Relaxed structures from a DFT study of H2 adsorbed on Mo(110), with half a layer of O in threefold hollows (2×1)

They can include metastable forms and reference structures, such as a clean host or a free molecule. Learned potentials proposed many of the starting structures, and made any amorphous part.

A slab (H2Mo64O8), relaxed in r2SCAN+rVV10 with the first 32 atoms held:
74
Lattice="10.8912 0 0 -3.6304 10.2683 0 0 0 25" pbc="T T F"
Mo 0.908 1.284 5
Mo 3.63 1.284 5
Mo 6.353 1.284 5
Mo 9.076 1.284 5
Mo 0 3.851 5
Mo 2.723 3.851 5
Mo 5.446 3.851 5
Mo 8.168 3.851 5
Mo -0.908 6.418 5
Mo 1.815 6.418 5
Mo 4.538 6.418 5
Mo 7.261 6.418 5
Mo -1.815 8.985 5
Mo 0.908 8.985 5
Mo 3.63 8.985 5
Mo 6.353 8.985 5
Mo 0 0 7.223
Mo 2.723 0 7.223
Mo 5.446 0 7.223
Mo 8.168 0 7.223
Mo -0.908 2.567 7.223
Mo 1.815 2.567 7.223
Mo 4.538 2.567 7.223
Mo 7.261 2.567 7.223
Mo -1.815 5.134 7.223
Mo 0.908 5.134 7.223
Mo 3.63 5.134 7.223
Mo 6.353 5.134 7.223
Mo -2.723 7.701 7.223
Mo 0 7.701 7.223
Mo 2.723 7.701 7.223
Mo 5.446 7.701 7.223
Mo 3.611 1.298 9.431
Mo 9.057 1.297 9.43
Mo 2.704 3.865 9.431
Mo 8.15 3.865 9.43
Mo 1.796 6.432 9.431
Mo 7.242 6.432 9.43
Mo 0.888 8.999 9.43
Mo 6.334 8.999 9.43
Mo 0.902 1.291 9.485
Mo 6.348 1.291 9.485
Mo -0.006 3.858 9.485
Mo 5.44 3.858 9.485
Mo -0.914 6.424 9.486
Mo 4.532 6.426 9.484
Mo -1.821 8.993 9.484
Mo 3.625 8.992 9.484
Mo 5.336 0.079 11.631
Mo 10.782 0.08 11.632
Mo 4.428 2.648 11.633
Mo 9.874 2.646 11.629
Mo 3.52 5.214 11.631
Mo 8.964 5.212 11.634
Mo 2.613 7.782 11.631
Mo 8.059 7.782 11.629
Mo 1.834 2.538 11.7
Mo 7.28 2.537 11.696
Mo 0.925 5.105 11.698
Mo 6.37 5.105 11.696
Mo 0.019 7.672 11.699
Mo 5.465 7.672 11.699
Mo -0.889 10.239 11.699
Mo 4.557 10.239 11.698
O 1.303 0.915 12.811
O 6.748 0.915 12.809
O 0.394 3.482 12.811
O 5.847 3.483 12.812
O 4.933 6.048 12.81
O -0.511 6.05 12.812
O -1.42 8.616 12.811
O 4.026 8.616 12.81
H 7.966 4.544 14.92
H 8.651 4.835 14.89

A slab (H2Mo64O8), relaxed in r2SCAN+rVV10 with the first 32 atoms held:
74
Lattice="10.8912 0 0 -3.6304 10.2683 0 0 0 25" pbc="T T F"
Mo 0.908 1.284 5
Mo 3.63 1.284 5
Mo 6.353 1.284 5
Mo 9.076 1.284 5
Mo 0 3.851 5
Mo 2.723 3.851 5
Mo 5.446 3.851 5
Mo 8.168 3.851 5
Mo -0.908 6.418 5
Mo 1.815 6.418 5
Mo 4.538 6.418 5
Mo 7.261 6.418 5
Mo -1.815 8.985 5
Mo 0.908 8.985 5
Mo 3.63 8.985 5
Mo 6.353 8.985 5
Mo 0 0 7.223
Mo 2.723 0 7.223
Mo 5.446 0 7.223
Mo 8.168 0 7.223
Mo -0.908 2.567 7.223
Mo 1.815 2.567 7.223
Mo 4.538 2.567 7.223
Mo 7.261 2.567 7.223
Mo -1.815 5.134 7.223
Mo 0.908 5.134 7.223
Mo 3.63 5.134 7.223
Mo 6.353 5.134 7.223
Mo -2.723 7.701 7.223
Mo 0 7.701 7.223
Mo 2.723 7.701 7.223
Mo 5.446 7.701 7.223
Mo 3.614 1.295 9.432
Mo 9.055 1.297 9.43
Mo 2.71 3.868 9.438
Mo 8.148 3.862 9.426
Mo 1.808 6.426 9.441
Mo 7.242 6.433 9.424
Mo 0.886 9 9.428
Mo 6.336 9.012 9.421
Mo 0.906 1.292 9.482
Mo 6.34 1.291 9.491
Mo -0.012 3.855 9.48
Mo 5.433 3.865 9.49
Mo -0.914 6.425 9.481
Mo 4.545 6.434 9.472
Mo -1.823 8.992 9.481
Mo 3.622 8.995 9.485
Mo 5.332 0.071 11.638
Mo 10.776 0.071 11.63
Mo 4.428 2.651 11.648
Mo 9.864 2.653 11.627
Mo 8.951 5.211 11.63
Mo 2.606 7.79 11.625
Mo 8.057 7.781 11.621
Mo 1.81 2.521 11.679
Mo 7.275 2.53 11.696
Mo 0.882 5.103 11.679
Mo 3.468 5.15 11.734
Mo 6.358 5.103 11.686
Mo 0.01 7.671 11.697
Mo 5.453 7.656 11.677
Mo -0.89 10.236 11.7
Mo 4.553 10.234 11.701
O 1.291 0.9 12.808
O 6.739 0.904 12.814
O 0.41 3.472 12.813
O 5.869 3.472 12.821
O -0.527 6.047 12.812
O 5.011 6.08 12.826
O -1.431 8.613 12.808
O 4.024 8.608 12.803
H 3.231 4.369 13.484
H 2.766 5.076 13.522

A slab (H2Mo64O8), relaxed in r2SCAN+rVV10 with the first 32 atoms held:
74
Lattice="10.8912 0 0 -3.6304 10.2683 0 0 0 25" pbc="T T F"
Mo 0.908 1.284 5
Mo 3.63 1.284 5
Mo 6.353 1.284 5
Mo 9.076 1.284 5
Mo 0 3.851 5
Mo 2.723 3.851 5
Mo 5.446 3.851 5
Mo 8.168 3.851 5
Mo -0.908 6.418 5
Mo 1.815 6.418 5
Mo 4.538 6.418 5
Mo 7.261 6.418 5
Mo -1.815 8.985 5
Mo 0.908 8.985 5
Mo 3.63 8.985 5
Mo 6.353 8.985 5
Mo 0 0 7.223
Mo 2.723 0 7.223
Mo 5.446 0 7.223
Mo 8.168 0 7.223
Mo -0.908 2.567 7.223
Mo 1.815 2.567 7.223
Mo 4.538 2.567 7.223
Mo 7.261 2.567 7.223
Mo -1.815 5.134 7.223
Mo 0.908 5.134 7.223
Mo 3.63 5.134 7.223
Mo 6.353 5.134 7.223
Mo -2.723 7.701 7.223
Mo 0 7.701 7.223
Mo 2.723 7.701 7.223
Mo 5.446 7.701 7.223
Mo 3.611 1.298 9.43
Mo 9.057 1.298 9.431
Mo 2.704 3.865 9.43
Mo 8.149 3.865 9.431
Mo 1.797 6.431 9.43
Mo 7.242 6.432 9.432
Mo 0.889 8.999 9.43
Mo 6.334 8.999 9.431
Mo 0.902 1.291 9.484
Mo 6.347 1.29 9.485
Mo -0.006 3.858 9.484
Mo 5.44 3.858 9.485
Mo -0.913 6.425 9.485
Mo 4.532 6.425 9.485
Mo -1.821 8.992 9.484
Mo 3.625 8.992 9.484
Mo 5.335 0.079 11.631
Mo 10.781 0.079 11.632
Mo 4.428 2.648 11.63
Mo 9.874 2.648 11.631
Mo 3.522 5.213 11.632
Mo 8.967 5.213 11.632
Mo 2.613 7.782 11.629
Mo 8.059 7.783 11.632
Mo 1.834 2.538 11.699
Mo 7.279 2.538 11.699
Mo 0.927 5.105 11.698
Mo 6.372 5.105 11.7
Mo 0.019 7.672 11.696
Mo 5.465 7.672 11.7
Mo -0.89 10.24 11.695
Mo 4.557 10.239 11.699
O 1.303 0.915 12.81
O 6.749 0.915 12.811
O 0.396 3.482 12.81
O 5.841 3.482 12.81
O -0.512 6.05 12.81
O 4.933 6.049 12.811
O -1.414 8.618 12.812
O 4.025 8.616 12.811
H 0.841 9.272 14.94
H 1.564 9.45 14.935

A slab (H2Mo64O8), relaxed in rev-vdW-DF2 with the first 32 atoms held:
74
Lattice="10.9054 0 0 -3.6351 10.2817 0 0 0 25.0325" pbc="T T F"
Mo 0.909 1.286 5.006
Mo 3.635 1.286 5.006
Mo 6.361 1.286 5.006
Mo 9.088 1.286 5.006
Mo 0 3.856 5.006
Mo 2.727 3.856 5.006
Mo 5.453 3.856 5.006
Mo 8.179 3.856 5.006
Mo -0.909 6.426 5.006
Mo 1.817 6.426 5.006
Mo 4.544 6.426 5.006
Mo 7.27 6.426 5.006
Mo -1.817 8.997 5.006
Mo 0.909 8.997 5.006
Mo 3.635 8.997 5.006
Mo 6.361 8.997 5.006
Mo 0 0 7.232
Mo 2.727 0 7.232
Mo 5.453 0 7.232
Mo 8.179 0 7.232
Mo -0.909 2.57 7.232
Mo 1.817 2.57 7.232
Mo 4.544 2.57 7.232
Mo 7.27 2.57 7.232
Mo -1.817 5.141 7.232
Mo 0.909 5.141 7.232
Mo 3.635 5.141 7.232
Mo 6.361 5.141 7.232
Mo -2.727 7.711 7.232
Mo 0 7.711 7.232
Mo 2.727 7.711 7.232
Mo 5.453 7.711 7.232
Mo 3.617 1.297 9.443
Mo 9.066 1.3 9.44
Mo 2.713 3.875 9.45
Mo 8.157 3.868 9.437
Mo 7.251 6.442 9.435
Mo 0.887 9.013 9.438
Mo 6.342 9.024 9.432
Mo 0.906 1.294 9.493
Mo 6.347 1.293 9.503
Mo -0.012 3.86 9.491
Mo 5.44 3.87 9.5
Mo -0.916 6.433 9.493
Mo 1.81 6.435 9.453
Mo 4.547 6.438 9.488
Mo -1.826 9.004 9.493
Mo 3.626 9.007 9.496
Mo 10.787 0.08 11.643
Mo 9.875 2.663 11.643
Mo 8.959 5.225 11.644
Mo 2.608 7.806 11.639
Mo 8.065 7.799 11.636
Mo 5.336 0.078 11.653
Mo 1.808 2.534 11.692
Mo 7.277 2.542 11.706
Mo 4.431 2.66 11.657
Mo 0.876 5.114 11.687
Mo 6.358 5.117 11.695
Mo 0.004 7.688 11.707
Mo 5.455 7.677 11.687
Mo -0.899 10.256 11.709
Mo 4.551 10.256 11.709
Mo 3.473 5.166 11.756
O 1.298 0.905 12.831
O 6.752 0.911 12.837
O 0.412 3.482 12.837
O 5.878 3.482 12.843
O -0.522 6.057 12.833
O 5.021 6.097 12.85
O -1.427 8.628 12.832
O 4.035 8.625 12.826
H 3.236 4.416 13.564
H 2.759 5.105 13.581

A slab (H2Mo64O8), relaxed in vdW-DF2 with the first 32 atoms held:
74
Lattice="11.1831 0 0 -3.7277 10.5435 0 0 0 25.67" pbc="T T F"
Mo 0.932 1.318 5.134
Mo 3.727 1.318 5.134
Mo 6.523 1.318 5.134
Mo 9.319 1.318 5.134
Mo 0 3.954 5.134
Mo 2.796 3.954 5.134
Mo 5.592 3.954 5.134
Mo 8.387 3.954 5.134
Mo -0.932 6.59 5.134
Mo 1.864 6.59 5.134
Mo 4.66 6.59 5.134
Mo 7.456 6.59 5.134
Mo -1.864 9.226 5.134
Mo 0.932 9.226 5.134
Mo 3.727 9.226 5.134
Mo 6.523 9.226 5.134
Mo 0 0 7.417
Mo 2.796 0 7.417
Mo 5.592 0 7.417
Mo 8.387 0 7.417
Mo -0.932 2.636 7.417
Mo 1.864 2.636 7.417
Mo 4.66 2.636 7.417
Mo 7.456 2.636 7.417
Mo -1.864 5.272 7.417
Mo 0.932 5.272 7.417
Mo 3.727 5.272 7.417
Mo 6.523 5.272 7.417
Mo -2.796 7.907 7.417
Mo 0 7.907 7.417
Mo 2.796 7.907 7.417
Mo 5.592 7.907 7.417
Mo 0.929 1.326 9.74
Mo 3.707 1.334 9.682
Mo 6.52 1.326 9.74
Mo 9.298 1.335 9.683
Mo -0.003 3.962 9.74
Mo 2.775 3.97 9.682
Mo 5.588 3.962 9.739
Mo 8.366 3.97 9.683
Mo -0.935 6.598 9.739
Mo 1.843 6.606 9.682
Mo 4.656 6.597 9.741
Mo 7.434 6.606 9.683
Mo -1.867 9.233 9.74
Mo 0.911 9.242 9.682
Mo 3.724 9.234 9.74
Mo 6.502 9.242 9.682
Mo 5.46 0.087 11.945
Mo 11.052 0.086 11.945
Mo 4.529 2.722 11.944
Mo 10.12 2.723 11.946
Mo 3.595 5.358 11.944
Mo 9.187 5.358 11.945
Mo 2.665 7.994 11.944
Mo 8.256 7.994 11.945
Mo 1.896 2.598 12.011
Mo 7.487 2.599 12.014
Mo 0.962 5.234 12.009
Mo 6.555 5.234 12.013
Mo 0.032 7.87 12.013
Mo 5.623 7.87 12.014
Mo -0.9 10.506 12.013
Mo 4.692 10.506 12.014
O 1.34 0.93 13.131
O 6.931 0.929 13.132
O 0.412 3.566 13.132
O 5.997 3.565 13.132
O -0.524 6.201 13.13
O 5.067 6.201 13.132
O -1.456 8.837 13.131
O 4.135 8.837 13.132
H 3.356 5.04 15.448
H 2.697 4.725 15.547

A slab (H2Mo64O8), relaxed in RPBE with the first 32 atoms held:
74
Lattice="10.9969 0 0 -3.6656 10.3679 0 0 0 25.2425" pbc="T T F"
Mo 0.917 1.297 5.048
Mo 3.665 1.297 5.048
Mo 6.415 1.297 5.048
Mo 9.164 1.297 5.048
Mo 0 3.888 5.048
Mo 2.749 3.888 5.048
Mo 5.499 3.888 5.048
Mo 8.247 3.888 5.048
Mo -0.917 6.48 5.048
Mo 1.833 6.48 5.048
Mo 4.582 6.48 5.048
Mo 7.331 6.48 5.048
Mo -1.833 9.072 5.048
Mo 0.917 9.072 5.048
Mo 3.665 9.072 5.048
Mo 6.415 9.072 5.048
Mo 0 0 7.293
Mo 2.749 0 7.293
Mo 5.499 0 7.293
Mo 8.247 0 7.293
Mo -0.917 2.592 7.293
Mo 1.833 2.592 7.293
Mo 4.582 2.592 7.293
Mo 7.331 2.592 7.293
Mo -1.833 5.184 7.293
Mo 0.917 5.184 7.293
Mo 3.665 5.184 7.293
Mo 6.415 5.184 7.293
Mo -2.749 7.776 7.293
Mo 0 7.776 7.293
Mo 2.749 7.776 7.293
Mo 5.499 7.776 7.293
Mo 3.647 1.309 9.525
Mo 9.142 1.312 9.521
Mo 2.735 3.908 9.532
Mo 8.225 3.901 9.517
Mo 1.826 6.489 9.535
Mo 7.311 6.497 9.515
Mo 0.894 9.089 9.519
Mo 6.395 9.101 9.512
Mo 0.914 1.306 9.574
Mo 6.401 1.304 9.583
Mo -0.011 3.893 9.572
Mo 5.485 3.904 9.582
Mo -0.923 6.488 9.573
Mo 4.586 6.493 9.57
Mo -1.841 9.08 9.574
Mo 3.657 9.083 9.576
Mo 5.383 0.078 11.746
Mo 10.879 0.081 11.735
Mo 9.958 2.685 11.733
Mo 9.036 5.269 11.735
Mo 2.632 7.873 11.733
Mo 8.136 7.866 11.727
Mo 1.821 2.549 11.792
Mo 7.338 2.556 11.804
Mo 4.469 2.686 11.753
Mo 0.883 5.151 11.786
Mo 6.415 5.155 11.793
Mo 0.005 7.746 11.805
Mo 5.502 7.735 11.785
Mo -0.907 10.337 11.807
Mo 4.59 10.335 11.807
Mo 3.505 5.205 11.853
O 1.311 0.905 12.939
O 6.812 0.91 12.944
O 0.414 3.502 12.944
O -0.524 6.1 12.94
O -1.434 8.693 12.939
O 4.073 8.691 12.933
O 5.935 3.504 12.951
O 5.079 6.145 12.959
H 3.269 4.473 13.684
H 2.812 5.161 13.703
